Relaxed structures: I-42m Cu2HgGeS4(001) on F-43m GaAs(110)

3 cells of Cu2HgGeS4(001) on 4 of GaAs(110), with [1-10] along [1-10]; the film is strained by +2.9% and −3.0% in the plane and +0.3% along its normal. The learned potential PET-MAD placed the film on the substrate, for up to three pairs of terminations. DFT then relaxed up to 6 Å on each side of the interface, with the rest of the substrate held and the rest of the film rigid, and the same atoms of each slab alone.

The interface (48 As, 30 Cu, 48 Ga, 15 Ge, 15 Hg and 60 S atoms), relaxed in r2SCAN+rVV10:
216
Lattice="-7.9899 0 0 -3.9949 -11.2994 0 0 0 64" pbc="T T F"
As -7.998 -10.071 7.616
As -4.003 -10.071 7.616
As -7.998 -4.421 7.616
As -4.003 -4.421 7.616
Ga -9.995 -8.879 8.285
Ga -6 -8.879 8.285
Ga -6 -3.229 8.285
Ga -2.005 -3.229 8.285
Ga -7.991 -11.285 9.77
Ga -3.996 -11.285 9.77
Ga -7.991 -5.635 9.77
Ga -3.996 -5.635 9.77
As -9.99 -7.053 9.87
As -5.995 -7.053 9.87
As -5.995 -1.403 9.87
As -2 -1.403 9.87
As -7.991 -9.912 11.835
As -3.996 -9.912 11.835
As -7.991 -4.263 11.835
As -3.996 -4.263 11.835
Ga -9.988 -8.489 11.867
Ga -5.992 -8.489 11.867
Ga -5.992 -2.839 11.867
Ga -1.998 -2.839 11.867
As -9.987 -7.062 13.849
As -5.992 -7.062 13.849
Ga -7.99 -5.65 13.849
Ga -3.995 -5.65 13.849
As -5.992 -1.412 13.849
As -1.998 -1.412 13.849
Ga -3.995 0 13.849
Ga 0 0 13.849
As -7.99 -9.887 15.846
As -3.995 -9.887 15.846
Ga -9.987 -8.475 15.846
Ga -5.992 -8.475 15.846
As -7.99 -4.237 15.846
As -3.995 -4.237 15.846
Ga -5.992 -2.825 15.846
Ga -1.998 -2.825 15.846
As -9.987 -7.062 17.844
As -5.992 -7.062 17.844
Ga -7.99 -5.65 17.844
Ga -3.995 -5.65 17.844
As -5.992 -1.412 17.844
As -1.998 -1.412 17.844
Ga -3.995 0 17.844
Ga 0 0 17.844
As -7.99 -9.887 19.841
As -3.995 -9.887 19.841
Ga -9.987 -8.475 19.841
Ga -5.992 -8.475 19.841
As -7.99 -4.237 19.841
As -3.995 -4.237 19.841
Ga -5.992 -2.825 19.841
Ga -1.998 -2.825 19.841
As -9.987 -7.062 21.839
As -5.992 -7.062 21.839
Ga -7.99 -5.65 21.839
Ga -3.995 -5.65 21.839
As -5.992 -1.412 21.839
As -1.998 -1.412 21.839
Ga -3.995 0 21.839
Ga 0 0 21.839
As -7.99 -9.887 23.836
As -3.995 -9.887 23.836
Ga -9.987 -8.475 23.836
Ga -5.992 -8.475 23.836
As -7.99 -4.237 23.836
As -3.995 -4.237 23.836
Ga -5.992 -2.825 23.836
Ga -1.998 -2.825 23.836
As -9.985 -7.055 25.83
As -6.001 -7.052 25.811
Ga -7.998 -5.64 25.814
Ga -3.992 -5.644 25.846
Ga -7.981 -0.029 25.807
Ga -3.998 -0.009 25.845
As -5.978 -1.444 25.851
As -2.004 -1.434 25.857
As -3.989 -9.803 27.736
Ga -9.948 -8.453 27.837
Ga -6.035 -8.454 27.806
As -7.991 -4.188 27.806
As -8.005 -9.914 27.874
As -3.971 -4.267 27.902
Ga -5.966 -2.825 27.897
Ga -2.01 -2.78 27.932
Ga -7.999 -0.277 29.312
Ga -7.927 -6 29.371
Ga -4.016 -6.023 29.62
Ga -4.101 -0.191 29.787
As -6.024 -7.34 29.958
As -9.904 -7.244 29.986
As -6.066 -1.608 29.999
As -2.018 -1.461 29.997
Cu -8.085 -1.277 31.603
Cu -8.61 -8.392 31.673
S -8.265 -10.494 32.239
Cu -4.01 -5.055 32.253
S -3.798 -10.512 32.381
S -8.226 -3.288 32.533
S -3.74 -2.963 32.468
S -4.252 -7.115 32.699
S -7.787 -6.606 32.722
Hg -6.064 -10.652 33.589
Hg -6.002 -3.22 33.737
Ge -10.048 -10.671 33.784
Ge -1.972 -3.107 33.916
Hg -9.992 -6.871 33.965
Ge -6.05 -6.921 34.056
S -5.98 -1.098 35.225
S -10.008 -9.014 35.326
S -1.996 -1.325 35.266
S -6.047 -8.719 35.35
S -5.977 -5.172 35.433
S -2.016 -4.776 35.413
Cu -4.027 -8.784 36.444
Cu -7.973 -1.241 36.414
Cu -4.002 -1.243 36.42
Cu -8.038 -8.777 36.472
Cu -7.995 -5.008 36.473
Cu -3.992 -5.005 36.5
S -7.793 -10.663 37.728
S -4.211 -10.657 37.735
S -8.206 -6.89 37.735
S -3.797 -6.896 37.728
S -7.793 -3.13 37.728
S -4.211 -3.124 37.735
Hg -9.993 -10.664 39.07
Ge -6.003 -10.662 39.115
Ge -9.998 -6.896 39.115
Hg -5.998 -6.897 39.07
Ge -6.003 -3.129 39.115
Hg -2.003 -3.131 39.07
S -6.002 -8.955 40.57
S -10.002 -8.603 40.569
S -2.007 -5.188 40.57
S -6.007 -4.837 40.569
S -6.002 -1.422 40.57
S -2.012 -1.07 40.569
Cu -8.003 -8.78 41.694
Cu -4.009 -8.773 41.7
Cu -8.004 -5.007 41.7
Cu -4.008 -5.014 41.694
Cu -8.003 -1.247 41.694
Cu -4.009 -1.24 41.7
S -8.206 -10.657 42.969
S -3.797 -10.663 42.962
S -7.793 -6.896 42.962
S -4.211 -6.89 42.969
S -8.206 -3.124 42.969
S -3.798 -3.13 42.962
Ge -9.998 -10.662 44.349
Hg -5.998 -10.664 44.304
Hg -9.993 -6.897 44.304
Ge -6.003 -6.896 44.349
Hg -5.998 -3.131 44.304
Ge -2.008 -3.129 44.349
S -9.997 -8.955 45.804
S -6.007 -8.603 45.803
S -6.002 -5.188 45.804
S -2.012 -4.837 45.803
S -2.007 -1.422 45.804
S -6.007 -1.07 45.803
Cu -8.004 -8.773 46.934
Cu -4.008 -8.78 46.928
Cu -8.003 -5.014 46.928
Cu -4.009 -5.007 46.934
Cu -8.004 -1.24 46.934
Cu -4.008 -1.247 46.928
S -7.793 -10.663 48.197
S -4.211 -10.657 48.204
S -8.206 -6.89 48.204
S -3.797 -6.896 48.197
S -7.793 -3.13 48.197
S -4.211 -3.124 48.204
Hg -9.993 -10.664 49.539
Hg -5.998 -6.897 49.539
Hg -2.003 -3.131 49.539
Ge -6.003 -10.662 49.584
Ge -9.998 -6.896 49.584
Ge -6.003 -3.129 49.584
S -6.002 -8.955 51.038
S -10.002 -8.603 51.037
S -2.007 -5.188 51.038
S -6.007 -4.837 51.037
S -6.002 -1.422 51.038
S -2.012 -1.07 51.037
Cu -8.004 -8.782 52.155
Cu -4.009 -8.779 52.165
Cu -8.004 -5.012 52.165
Cu -4.009 -5.016 52.155
Cu -8.004 -1.249 52.155
Cu -4.009 -1.246 52.165
S -8.209 -10.659 53.417
S -3.798 -10.666 53.413
S -7.793 -6.9 53.413
S -4.214 -6.892 53.417
S -8.209 -3.126 53.417
S -3.798 -3.133 53.413
Ge -10 -10.668 54.808
Hg -6.004 -10.666 54.796
Hg -9.999 -6.899 54.796
Ge -6.005 -6.901 54.808
Hg -6.004 -3.133 54.796
Ge -2.01 -3.135 54.808
S -10.117 -8.978 56.274
S -5.887 -8.589 56.276
S -6.122 -5.211 56.274
S -1.892 -4.822 56.276
S -2.127 -1.445 56.274
S -5.887 -1.056 56.276
Cu -8.002 -8.777 56.4
Cu -4.008 -5.01 56.4
Cu -8.002 -1.244 56.4

The strained slab of I-42m Cu2HgGeS4(001) alone (30 Cu, 15 Ge, 15 Hg and 60 S atoms), relaxed in r2SCAN+rVV10:
120
Lattice="-7.9899 0 0 -3.9949 -11.2994 0 0 0 38.4" pbc="T T F"
Cu -8.017 -8.767 7.163
Cu -4.022 -5.001 7.163
Cu -8.017 -1.234 7.164
S -8.295 -10.852 7.292
S -3.724 -10.452 7.293
S -4.3 -7.086 7.293
S -7.719 -6.686 7.293
S -8.295 -3.32 7.293
S -3.725 -2.919 7.293
Hg -6.01 -10.664 8.542
Hg -10.004 -6.898 8.541
Hg -6.01 -3.131 8.542
Ge -10.004 -10.66 8.76
Ge -6.009 -6.894 8.76
Ge -2.015 -3.127 8.761
S -9.998 -8.918 10.167
S -6.018 -8.638 10.164
S -6.003 -5.152 10.167
S -2.023 -4.872 10.164
S -2.008 -1.385 10.167
S -6.018 -1.105 10.164
Cu -8.006 -8.775 11.288
Cu -4.013 -8.78 11.277
Cu -8.008 -5.014 11.277
Cu -4.012 -5.009 11.288
Cu -8.006 -1.242 11.288
Cu -4.013 -1.247 11.277
S -7.801 -10.665 12.555
S -4.219 -10.658 12.562
S -8.214 -6.892 12.562
S -3.806 -6.898 12.555
S -7.801 -3.131 12.555
S -4.219 -3.125 12.562
Hg -10.001 -10.665 13.897
Ge -6.012 -10.664 13.942
Ge -10.007 -6.897 13.942
Hg -6.006 -6.899 13.897
Ge -6.012 -3.131 13.942
Hg -2.011 -3.132 13.897
S -6.011 -8.956 15.397
S -10.011 -8.605 15.396
S -2.016 -5.19 15.397
S -6.016 -4.838 15.396
S -6.011 -1.423 15.397
S -2.021 -1.072 15.396
Cu -8.012 -8.782 16.521
Cu -4.018 -8.775 16.527
Cu -8.013 -5.008 16.527
Cu -4.016 -5.015 16.521
Cu -8.012 -1.249 16.521
Cu -4.018 -1.242 16.527
S -8.214 -10.658 17.796
S -3.806 -10.665 17.789
S -7.801 -6.898 17.789
S -4.219 -6.892 17.796
S -8.214 -3.125 17.796
S -3.806 -3.131 17.789
Hg -6.006 -10.665 19.131
Hg -10.001 -6.899 19.131
Hg -6.006 -3.132 19.131
Ge -10.007 -10.664 19.177
Ge -6.012 -6.897 19.177
Ge -2.017 -3.131 19.177
S -10.006 -8.956 20.631
S -6.016 -8.605 20.63
S -6.011 -5.19 20.631
S -2.021 -4.838 20.63
S -2.016 -1.423 20.631
S -6.016 -1.072 20.63
Cu -8.013 -8.775 21.761
Cu -4.016 -8.782 21.755
Cu -8.011 -5.015 21.755
Cu -4.018 -5.008 21.761
Cu -8.013 -1.242 21.761
Cu -4.017 -1.249 21.755
S -7.801 -10.665 23.024
S -4.219 -10.658 23.031
S -8.214 -6.892 23.031
S -3.806 -6.898 23.024
S -7.801 -3.131 23.024
S -4.219 -3.125 23.031
Hg -10.001 -10.665 24.366
Ge -6.012 -10.664 24.411
Ge -10.007 -6.897 24.411
Hg -6.006 -6.899 24.366
Ge -6.012 -3.131 24.411
Hg -2.011 -3.132 24.366
S -6.011 -8.956 25.866
S -10.011 -8.605 25.864
S -2.016 -5.19 25.866
S -6.016 -4.838 25.864
S -6.011 -1.423 25.866
S -2.021 -1.072 25.864
Cu -8.012 -8.784 26.982
Cu -4.017 -8.78 26.992
Cu -8.012 -5.014 26.992
Cu -4.017 -5.017 26.982
Cu -8.012 -1.251 26.982
Cu -4.017 -1.247 26.992
S -8.217 -10.66 28.244
S -3.806 -10.668 28.24
S -7.801 -6.901 28.24
S -4.222 -6.894 28.244
S -8.217 -3.127 28.244
S -3.806 -3.135 28.24
Ge -10.008 -10.669 29.635
Hg -6.013 -10.667 29.623
Hg -10.008 -6.901 29.623
Ge -6.013 -6.903 29.635
Hg -6.013 -3.135 29.623
Ge -2.018 -3.137 29.635
S -10.126 -8.979 31.101
S -5.895 -8.59 31.103
S -6.13 -5.213 31.101
S -1.9 -4.824 31.103
S -2.136 -1.446 31.101
S -5.895 -1.057 31.103
Cu -8.011 -8.778 31.227
Cu -4.016 -5.012 31.227
Cu -8.011 -1.245 31.227
